Relaxed structures: I41/amd TiO2(101) on P42/mmc PtS(112)

4 cells of TiO2(101) on 2 of PtS(112), with [010] along [11-1]; the film is strained by +3.7% and −4.0% in the plane and +0.6% along its normal. The learned potential PET-MAD placed the film on the substrate, for up to three pairs of terminations. DFT then relaxed up to 6 Å on each side of the interface, with the rest of the substrate held and the rest of the film rigid, and the same atoms of each slab alone.

The interface (96 O, 48 Pt, 48 S and 48 Ti atoms), relaxed in r2SCAN+rVV10:
240
Lattice="0 7.8512 0 -9.8329 0 0 0 0 56" pbc="T T F"
S -9.753 3.811 6.54
S -4.837 3.811 6.54
S -7.472 7.736 6.551
S -2.556 7.736 6.551
Pt -8.814 1.764 6.854
Pt -3.898 1.764 6.854
Pt -8.405 5.686 6.853
Pt -3.489 5.686 6.853
Pt -6.091 0.463 8.334
Pt -1.175 0.463 8.334
Pt -6.207 4.387 8.332
Pt -1.291 4.387 8.332
S -7.346 2.386 8.433
S -2.43 2.386 8.433
S -4.952 6.31 8.436
S -0.036 6.31 8.436
S -9.823 0.881 10.316
S -4.907 0.881 10.316
Pt -8.573 2.822 10.342
Pt -3.656 2.822 10.342
S -7.386 4.805 10.316
S -2.47 4.805 10.316
Pt -8.638 6.747 10.343
Pt -3.722 6.747 10.343
Pt -6.146 1.308 12.218
Pt -1.229 1.308 12.218
S -4.916 3.27 12.218
S 0 3.27 12.218
Pt -6.146 5.233 12.218
Pt -1.229 5.233 12.218
S -7.375 7.196 12.218
S -2.458 7.196 12.218
S -7.375 1.731 14.134
S -2.458 1.731 14.134
Pt -8.604 3.694 14.134
Pt -3.687 3.694 14.134
S -4.916 5.657 14.134
S 0 5.657 14.134
Pt -8.604 7.62 14.134
Pt -3.687 7.62 14.134
S -4.916 0.192 16.051
S 0 0.192 16.051
Pt -6.146 2.155 16.051
Pt -1.229 2.155 16.051
S -7.375 4.117 16.051
S -2.458 4.117 16.051
Pt -6.146 6.08 16.051
Pt -1.229 6.08 16.051
Pt -8.604 0.615 17.968
Pt -3.687 0.615 17.968
S -4.916 2.578 17.968
S 0 2.578 17.968
Pt -8.604 4.541 17.968
Pt -3.687 4.541 17.968
S -7.375 6.504 17.968
S -2.458 6.504 17.968
S -7.375 1.039 19.884
S -2.458 1.039 19.884
Pt -6.146 3.001 19.884
Pt -1.229 3.001 19.884
S -4.916 4.964 19.884
S 0 4.964 19.884
Pt -6.146 6.927 19.884
Pt -1.229 6.927 19.884
Pt -8.604 1.462 21.801
Pt -3.687 1.462 21.801
S -7.375 3.425 21.801
S -2.458 3.425 21.801
Pt -8.604 5.388 21.801
Pt -3.687 5.388 21.801
S -4.916 7.351 21.801
S 0 7.351 21.801
S -9.82 1.894 23.729
S -4.902 1.877 23.72
Pt -6.158 3.837 23.713
Pt -1.252 3.84 23.745
S -7.388 5.803 23.717
S -2.469 5.822 23.736
Pt -6.134 7.762 23.713
Pt -1.202 7.768 23.756
S -7.361 0.328 25.594
Pt -3.629 2.361 25.593
S -4.934 4.267 25.593
Pt -8.637 6.258 25.601
S -2.422 0.358 25.687
Pt -8.586 2.27 25.652
S -0.024 4.264 25.657
Pt -3.704 6.219 25.661
Pt -6.398 0.36 27.6
Pt -1.374 0.835 27.623
S -2.528 2.875 27.59
Pt -5.886 4.264 27.625
Pt -1.086 4.731 27.566
S -4.888 6.424 27.643
S -9.766 6.757 27.606
S -7.452 2.451 27.675
O -0.975 1.557 29.529
O -6.013 0.136 29.611
O -6.023 3.943 29.635
O -1.223 5.419 29.567
Ti -9.3 5.886 30.208
O -3.916 1.664 30.254
Ti -9.189 1.96 30.326
Ti -4.322 3.549 30.344
O -8.863 3.868 30.262
Ti -4.33 7.484 30.284
O -8.848 7.797 30.318
O -3.963 5.561 30.364
O -7.458 5.83 30.93
O -2.492 7.564 30.937
O -2.51 3.599 31.046
Ti -7.143 0.01 31.114
Ti -2.177 1.562 31.067
O -7.423 1.9 31.079
Ti -7.16 3.973 31.12
Ti -2.235 5.472 31.112
O -0.332 5.828 31.833
O -0.319 1.897 31.871
O -5.236 3.607 31.904
O -5.22 7.53 31.874
O -2.511 1.67 33.011
O -7.433 3.866 33.042
O -2.516 5.644 33.047
O -7.424 7.727 33.038
Ti -0.704 1.833 33.771
Ti -5.606 3.705 33.789
Ti -0.697 5.765 33.756
Ti -5.605 7.627 33.776
O -5.315 1.746 33.9
O -0.399 3.763 33.881
O -5.314 5.671 33.898
O -0.397 7.689 33.88
O -8.758 1.81 34.528
O -3.836 3.707 34.537
O -8.77 5.737 34.543
O -3.844 7.637 34.547
Ti -3.562 1.774 34.665
Ti -8.478 3.736 34.665
Ti -3.562 5.699 34.665
Ti -8.478 7.662 34.665
O -1.707 1.76 35.38
O -6.623 3.723 35.38
O -1.707 5.686 35.38
O -6.623 7.649 35.38
O -3.879 1.79 36.562
O -8.796 3.753 36.562
O -3.879 5.716 36.562
O -8.796 7.679 36.562
Ti -2.026 1.776 37.27
Ti -6.942 3.739 37.27
Ti -2.026 5.702 37.27
Ti -6.942 7.664 37.27
O -6.656 1.775 37.414
O -1.739 3.738 37.414
O -6.656 5.701 37.414
O -1.739 7.664 37.414
O -0.276 1.775 38.068
O -5.192 3.738 38.068
O -0.276 5.701 38.068
O -5.192 7.663 38.068
Ti -4.905 1.774 38.202
Ti -9.821 3.736 38.202
Ti -4.905 5.699 38.202
Ti -9.821 7.662 38.202
O -3.05 1.76 38.917
O -7.967 3.723 38.917
O -3.05 5.686 38.917
O -7.967 7.649 38.917
O -5.222 1.79 40.099
O -0.306 3.753 40.099
O -5.222 5.716 40.099
O -0.306 7.679 40.099
Ti -3.369 1.776 40.807
Ti -8.285 3.739 40.807
Ti -3.369 5.702 40.807
Ti -8.285 7.664 40.807
O -7.999 1.775 40.951
O -3.082 3.738 40.951
O -7.999 5.701 40.951
O -3.082 7.664 40.951
O -1.619 1.775 41.605
O -6.535 3.738 41.605
O -1.619 5.701 41.605
O -6.535 7.663 41.605
Ti -6.248 1.774 41.739
Ti -1.331 3.736 41.739
Ti -6.248 5.699 41.739
Ti -1.331 7.662 41.739
O -4.393 1.76 42.454
O -9.31 3.723 42.454
O -4.393 5.686 42.454
O -9.31 7.649 42.454
O -6.566 1.79 43.636
O -1.649 3.753 43.636
O -6.566 5.716 43.636
O -1.649 7.679 43.636
Ti -4.712 1.776 44.344
Ti -9.629 3.739 44.344
Ti -4.712 5.702 44.344
Ti -9.629 7.664 44.344
O -9.342 1.775 44.488
O -4.426 3.738 44.488
O -9.342 5.701 44.488
O -4.426 7.664 44.488
O -2.954 1.779 45.104
O -7.871 3.741 45.104
O -2.954 5.704 45.104
O -7.871 7.667 45.104
Ti -7.554 1.766 45.219
Ti -2.638 3.728 45.219
Ti -7.554 5.691 45.219
Ti -2.638 7.654 45.219
O -5.782 1.774 46.002
O -0.866 3.737 46.002
O -5.782 5.7 46.002
O -0.866 7.663 46.002
O -8.037 1.779 47.097
O -3.12 3.742 47.097
O -8.037 5.704 47.097
O -3.12 7.667 47.097
Ti -6.173 1.779 48.015
Ti -1.256 3.742 48.015
Ti -6.173 5.705 48.015
Ti -1.256 7.667 48.015
O -0.977 1.778 48.063
O -5.894 3.741 48.063
O -0.977 5.704 48.063
O -5.894 7.666 48.063
Ti -8.923 1.775 48.628
Ti -4.007 3.737 48.628
Ti -8.923 5.7 48.628
Ti -4.007 7.663 48.628
O -4.417 1.779 48.797
O -9.333 3.742 48.797
O -4.417 5.705 48.797
O -9.333 7.668 48.797
O -7.312 1.78 49.47
O -2.395 3.742 49.47
O -7.312 5.705 49.47
O -2.395 7.668 49.47

The strained slab of I41/amd TiO2(101) alone (96 O and 48 Ti atoms), relaxed in r2SCAN+rVV10:
144
Lattice="0 7.8512 0 -9.8329 0 0 0 0 33.6" pbc="T T F"
O -0.969 1.766 6.833
O -5.886 3.731 6.833
O -0.97 5.692 6.833
O -5.886 7.656 6.833
O -3.865 1.765 7.515
O -8.782 3.73 7.515
O -3.865 5.691 7.515
O -8.782 7.655 7.515
Ti -9.199 1.763 7.674
Ti -4.283 3.721 7.673
Ti -9.2 5.688 7.673
Ti -4.283 7.647 7.673
O -7.306 1.771 8.242
O -2.389 3.733 8.243
O -7.305 5.696 8.242
O -2.389 7.659 8.243
Ti -2.114 1.74 8.291
Ti -7.031 3.714 8.29
Ti -2.115 5.666 8.292
Ti -7.031 7.639 8.291
O -0.247 1.756 9.21
O -5.164 3.719 9.209
O -0.247 5.681 9.21
O -5.163 7.645 9.21
O -2.509 1.777 10.303
O -7.425 3.74 10.303
O -2.509 5.703 10.302
O -7.425 7.666 10.303
Ti -0.744 1.799 11.089
Ti -5.661 3.752 11.089
Ti -0.744 5.725 11.089
Ti -5.661 7.678 11.089
O -5.342 1.767 11.195
O -0.425 3.73 11.195
O -5.342 5.692 11.195
O -0.425 7.655 11.195
O -8.778 1.774 11.848
O -3.862 3.736 11.848
O -8.779 5.7 11.848
O -3.862 7.662 11.848
Ti -3.591 1.765 11.956
Ti -8.507 3.728 11.956
Ti -3.591 5.691 11.956
Ti -8.507 7.653 11.956
O -1.736 1.752 12.672
O -6.653 3.715 12.672
O -1.736 5.678 12.672
O -6.653 7.64 12.672
O -3.908 1.782 13.853
O -8.825 3.745 13.853
O -3.908 5.707 13.853
O -8.825 7.67 13.853
Ti -2.055 1.767 14.561
Ti -6.971 3.73 14.561
Ti -2.055 5.693 14.561
Ti -6.971 7.656 14.561
O -6.685 1.767 14.705
O -1.768 3.729 14.705
O -6.685 5.692 14.705
O -1.768 7.655 14.705
O -0.305 1.767 15.359
O -5.221 3.729 15.359
O -0.305 5.692 15.359
O -5.221 7.655 15.359
Ti -4.934 1.765 15.493
Ti -0.018 3.728 15.493
Ti -4.934 5.691 15.493
Ti -0.018 7.653 15.493
O -3.079 1.752 16.209
O -7.996 3.715 16.209
O -3.079 5.678 16.209
O -7.996 7.64 16.209
O -5.252 1.782 17.39
O -0.335 3.745 17.39
O -5.252 5.707 17.39
O -0.335 7.67 17.39
Ti -3.398 1.767 18.098
Ti -8.315 3.73 18.098
Ti -3.398 5.693 18.098
Ti -8.315 7.656 18.098
O -8.028 1.767 18.242
O -3.112 3.729 18.242
O -8.028 5.692 18.242
O -3.112 7.655 18.242
O -1.648 1.767 18.896
O -6.564 3.729 18.896
O -1.648 5.692 18.896
O -6.564 7.655 18.896
Ti -6.277 1.765 19.03
Ti -1.361 3.728 19.03
Ti -6.277 5.691 19.03
Ti -1.361 7.653 19.03
O -4.423 1.752 19.746
O -9.339 3.715 19.746
O -4.423 5.678 19.746
O -9.339 7.64 19.746
O -6.595 1.782 20.927
O -1.678 3.745 20.927
O -6.595 5.707 20.927
O -1.678 7.67 20.927
Ti -4.741 1.767 21.635
Ti -9.658 3.73 21.635
Ti -4.741 5.693 21.635
Ti -9.658 7.656 21.635
O -9.371 1.767 21.779
O -4.455 3.729 21.779
O -9.371 5.692 21.779
O -4.455 7.655 21.779
O -2.984 1.77 22.395
O -7.9 3.733 22.395
O -2.984 5.696 22.395
O -7.9 7.659 22.395
Ti -7.584 1.757 22.51
Ti -2.667 3.72 22.51
Ti -7.584 5.683 22.51
Ti -2.667 7.645 22.51
O -5.811 1.766 23.293
O -0.895 3.729 23.293
O -5.811 5.691 23.293
O -0.895 7.654 23.293
O -8.066 1.77 24.389
O -3.15 3.733 24.389
O -8.066 5.696 24.389
O -3.15 7.659 24.389
Ti -6.202 1.77 25.306
Ti -1.285 3.733 25.306
Ti -6.202 5.696 25.306
Ti -1.285 7.659 25.306
O -1.007 1.769 25.354
O -5.923 3.732 25.354
O -1.007 5.695 25.354
O -5.923 7.658 25.354
Ti -8.952 1.766 25.92
Ti -4.036 3.729 25.92
Ti -8.952 5.692 25.92
Ti -4.036 7.655 25.92
O -4.446 1.771 26.088
O -9.363 3.734 26.088
O -4.446 5.696 26.088
O -9.363 7.659 26.088
O -7.341 1.771 26.761
O -2.425 3.734 26.761
O -7.341 5.697 26.761
O -2.425 7.66 26.761
